Relaxed structures from a DFT study of Fe on Ti's site in TiO2 (I41/amd)

They can include metastable forms, forms that only their symmetry keeps from distorting, and reference structures, such as a clean host or a free molecule. Many lattices were held, and may come from another functional. Learned potentials proposed many of the starting structures, and made any amorphous part.

A supercell with the defect (1 Fe, 108 O and 53 Ti atoms, charge +1, net moment 3 μB), relaxed in HSE06:
162
Lattice="-3.7775 7.5551 9.5809 -7.5551 3.7775 -9.5809 -13.2214 -1.8888 4.7904" pbc="T T T"
O -11.29 2.836 -6.456
O -7.555 2.832 -6.536
O -15.091 2.837 -6.415
Ti -13.232 2.84 -6.001
Ti -9.467 2.84 -6.015
Ti -5.643 2.835 -6.017
O -13.201 4.721 -5.573
O -9.427 4.721 -5.576
O -17.002 2.835 -4.019
O -13.216 2.834 -4.028
O -9.432 2.832 -4.042
O -5.688 2.833 -4.044
O -9.464 6.609 -4.008
Ti -16.991 4.721 -3.589
Ti -13.212 4.723 -3.594
Ti -9.441 4.725 -3.595
O -15.102 4.715 -3.173
O -11.329 4.712 -3.163
O -7.56 4.721 -3.174
O -17.035 0.941 -1.663
O -13.232 0.947 -1.627
O -9.449 0.95 -1.621
O -1.888 0.928 -1.61
O -5.67 0.951 -1.625
O -20.777 4.734 -1.603
O -16.993 4.718 -1.615
O -13.212 4.729 -1.612
O -9.448 4.731 -1.613
O -5.668 4.715 -1.624
O -13.216 8.512 -1.604
O -9.446 8.515 -1.605
Ti -15.096 0.942 -1.21
Ti -11.326 0.938 -1.198
Ti -7.552 0.948 -1.197
Ti -3.779 0.959 -1.203
Ti -18.874 4.718 -1.194
Ti -15.103 4.715 -1.197
Ti -11.33 4.707 -1.185
Ti -7.557 4.719 -1.197
Ti -11.334 8.476 -1.17
O -18.901 2.828 -0.791
O -15.118 2.824 -0.784
O -11.335 2.844 -0.768
O -7.56 2.833 -0.777
O -3.779 2.834 -0.78
O -18.882 6.61 -0.777
O -15.107 6.604 -0.781
O -7.552 6.608 -0.781
O -11.329 6.647 -0.731
O -11.332 10.388 -0.649
O -15.1 0.941 0.768
O -11.341 0.945 0.78
O -7.555 0.945 0.776
O -3.775 0.947 0.77
O -18.882 4.715 0.777
O -15.104 4.714 0.777
O -11.335 4.731 0.799
O -7.558 4.722 0.779
O -15.105 8.495 0.771
O -11.333 8.562 0.842
Ti -15.129 10.386 1.147
Ti -18.891 2.829 1.193
Ti -15.111 2.823 1.199
Ti -11.335 2.817 1.216
Ti -7.554 2.833 1.201
Ti -3.779 2.834 1.198
Ti -22.666 6.614 1.205
Ti -18.885 6.609 1.195
Ti -15.11 6.603 1.194
Ti -11.33 6.585 1.245
Ti -7.552 6.607 1.198
Fe -11.332 10.385 1.198
O -16.999 2.822 1.613
O -13.222 2.828 1.632
O -9.448 2.835 1.625
O -5.667 2.835 1.619
O -20.781 6.6 1.616
O -16.997 6.61 1.611
O -13.223 6.615 1.624
O -9.442 6.615 1.625
O -13.157 10.389 1.553
O -11.333 -0.959 3.186
O -15.109 2.813 3.178
O -11.339 2.813 3.186
O -7.553 2.831 3.178
O -3.779 2.835 3.175
O -18.885 6.61 3.169
O -15.11 6.602 3.174
O -11.335 6.59 3.188
O -7.552 6.607 3.176
Ti -13.229 -0.92 3.621
Ti -9.453 -0.93 3.591
Ti -17.004 2.835 3.59
Ti -13.229 2.844 3.606
Ti -9.442 2.839 3.598
Ti -5.668 2.838 3.595
Ti -1.903 2.835 3.598
Ti -20.78 6.598 3.588
Ti -17.004 6.609 3.588
Ti -13.237 6.62 3.596
Ti -9.432 6.614 3.598
Ti -5.664 6.612 3.592
O -9.435 0.944 4.012
O -16.997 4.72 4.008
O -13.226 4.703 4.019
O -9.443 4.719 4.016
O -5.659 4.724 4.019
O -20.757 8.501 3.998
O -16.979 8.505 3.999
O -13.207 8.499 3.999
O -9.46 8.501 3.999
O -13.224 0.903 4.06
O -13.223 -1.007 5.631
O -17.001 2.834 5.567
O -13.222 2.819 5.59
O -9.443 2.831 5.575
O -5.655 2.833 5.572
O -20.781 6.609 5.561
O -17.002 6.614 5.561
O -13.231 6.611 5.566
O -9.433 6.616 5.57
O -5.666 6.616 5.569
Ti -20.754 8.497 5.941
Ti -13.219 0.96 6.038
Ti -16.999 4.721 5.985
Ti -13.22 4.729 5.999
Ti -9.442 4.719 5.99
Ti -5.662 4.725 5.993
Ti -16.984 8.501 5.97
Ti -13.214 8.505 5.981
Ti -9.447 8.501 5.98
O -22.726 8.5 6.344
O -15.113 0.942 6.416
O -11.328 0.939 6.414
O -18.888 4.724 6.407
O -15.111 4.722 6.409
O -11.333 4.726 6.406
O -7.548 4.717 6.408
O -3.777 4.744 6.439
O -18.897 8.502 6.388
O -15.111 8.508 6.406
O -11.337 8.498 6.404
O -7.554 8.519 6.403
O -16.999 4.726 7.963
O -13.222 4.721 7.965
O -9.443 4.717 7.963
Ti -15.113 4.72 8.382
Ti -11.328 4.718 8.383
Ti -7.551 4.708 8.379
O -15.117 2.837 8.811
O -18.896 6.615 8.798
O -15.115 6.616 8.806
O -11.332 6.611 8.801
O -7.568 6.611 8.788
O -15.109 4.726 10.363
O -11.338 4.722 10.36
Ti -18.89 6.608 10.78
Ti -15.117 6.602 10.786
Ti -11.341 6.61 10.767
O -16.998 6.599 11.228
O -13.222 6.621 11.201
O -9.43 6.612 11.176

A supercell with the defect (1 Fe, 108 O and 53 Ti atoms, charge +1, net moment 5 μB), relaxed in HSE06:
162
Lattice="-3.7775 7.5551 9.5809 -7.5551 3.7775 -9.5809 -13.2214 -1.8888 4.7904" pbc="T T T"
O -7.504 2.833 -6.605
O -11.342 2.836 -6.386
O -15.116 2.855 -6.399
Ti -13.241 2.839 -5.981
Ti -9.482 2.838 -6.048
Ti -5.648 2.836 -5.951
O -13.221 4.726 -5.563
O -9.416 4.712 -5.585
O -5.681 2.833 -4.057
O -17.032 2.818 -4.003
O -13.212 2.833 -4.007
O -9.424 2.834 -4.031
O -9.457 6.604 -4.019
Ti -16.996 4.721 -3.588
Ti -13.213 4.719 -3.592
Ti -9.436 4.707 -3.601
O -15.109 4.707 -3.174
O -11.327 4.712 -3.17
O -7.553 4.722 -3.178
O -17.013 0.943 -1.666
O -13.204 0.943 -1.604
O -9.432 0.95 -1.619
O -5.667 0.948 -1.632
O -1.896 0.953 -1.616
O -20.777 4.735 -1.616
O -16.996 4.722 -1.614
O -13.214 4.724 -1.612
O -9.44 4.726 -1.618
O -5.666 4.727 -1.629
O -13.224 8.486 -1.611
O -9.449 8.53 -1.609
Ti -15.09 0.944 -1.171
Ti -11.323 0.937 -1.177
Ti -7.557 0.947 -1.19
Ti -3.785 0.955 -1.197
Ti -18.88 4.73 -1.203
Ti -15.105 4.723 -1.2
Ti -11.329 4.704 -1.196
Ti -7.557 4.721 -1.2
Ti -11.338 8.455 -1.191
O -18.893 2.835 -0.803
O -15.111 2.829 -0.781
O -11.321 2.841 -0.769
O -7.548 2.838 -0.777
O -3.782 2.839 -0.784
O -18.884 6.613 -0.776
O -15.107 6.604 -0.785
O -11.328 6.624 -0.763
O -7.551 6.616 -0.777
O -11.421 10.388 -0.727
O -15.102 0.943 0.773
O -11.335 0.945 0.784
O -7.56 0.949 0.778
O -3.816 0.953 0.766
O -18.886 4.718 0.776
O -15.105 4.72 0.78
O -11.336 4.732 0.791
O -7.557 4.726 0.779
O -15.143 8.493 0.768
O -11.288 8.54 0.799
Fe -11.41 10.388 1.096
Ti -15.11 2.841 1.199
Ti -11.333 2.83 1.211
Ti -7.553 2.836 1.201
Ti -3.783 2.834 1.196
Ti -18.886 2.861 1.196
Ti -22.671 6.603 1.192
Ti -18.88 6.622 1.2
Ti -15.111 6.614 1.192
Ti -11.331 6.598 1.226
Ti -7.551 6.604 1.198
Ti -15.132 10.388 1.172
O -17 2.825 1.608
O -13.221 2.836 1.623
O -9.445 2.839 1.623
O -5.671 2.845 1.621
O -20.783 6.595 1.616
O -17 6.607 1.612
O -13.22 6.637 1.609
O -9.44 6.609 1.619
O -13.307 10.391 1.606
O -11.343 -0.981 3.186
O -15.11 2.828 3.174
O -11.336 2.822 3.182
O -7.556 2.828 3.179
O -3.777 2.827 3.172
O -18.883 6.594 3.17
O -15.107 6.613 3.169
O -11.333 6.593 3.174
O -7.551 6.601 3.175
Ti -13.23 -0.898 3.602
Ti -9.457 -0.938 3.582
Ti -17 2.834 3.592
Ti -9.442 2.833 3.594
Ti -5.669 2.835 3.597
Ti -1.897 2.825 3.592
Ti -13.226 2.855 3.598
Ti -20.788 6.604 3.574
Ti -17.005 6.607 3.591
Ti -13.232 6.628 3.591
Ti -9.435 6.604 3.587
Ti -5.662 6.609 3.592
O -13.227 0.93 4.029
O -9.448 0.939 4.019
O -16.995 4.721 4.01
O -13.224 4.717 4.011
O -9.445 4.716 4.015
O -5.661 4.722 4.015
O -20.687 8.497 3.98
O -16.996 8.499 4.013
O -13.191 8.51 3.994
O -9.447 8.495 3.987
O -13.179 -0.984 5.589
O -17 2.834 5.568
O -13.223 2.827 5.579
O -9.442 2.829 5.577
O -5.664 2.834 5.575
O -20.81 6.622 5.574
O -16.976 6.609 5.567
O -13.225 6.617 5.558
O -9.441 6.612 5.568
O -5.664 6.612 5.572
Ti -20.601 8.494 5.926
Ti -13.222 0.959 6.016
Ti -16.994 4.723 5.986
Ti -13.219 4.735 5.99
Ti -9.443 4.708 5.99
Ti -5.67 4.716 5.991
Ti -16.921 8.498 5.978
Ti -13.186 8.519 5.978
Ti -9.434 8.47 5.983
O -22.6 8.499 6.204
O -15.111 0.924 6.401
O -11.33 0.95 6.409
O -18.888 4.738 6.404
O -15.107 4.72 6.408
O -11.334 4.728 6.405
O -7.556 4.725 6.403
O -3.778 4.725 6.42
O -18.829 8.495 6.406
O -15.088 8.508 6.409
O -11.326 8.501 6.399
O -7.557 8.51 6.394
O -16.997 4.722 7.963
O -13.22 4.724 7.964
O -9.447 4.714 7.961
Ti -15.11 4.714 8.38
Ti -11.334 4.725 8.384
Ti -7.559 4.718 8.381
O -15.112 2.832 8.802
O -18.891 6.611 8.801
O -15.102 6.609 8.808
O -11.325 6.612 8.807
O -7.562 6.611 8.792
O -15.114 4.718 10.36
O -11.345 4.722 10.367
Ti -18.89 6.597 10.781
Ti -15.116 6.594 10.78
Ti -11.332 6.614 10.783
O -17.001 6.608 11.209
O -13.231 6.619 11.203
O -9.463 6.609 11.209
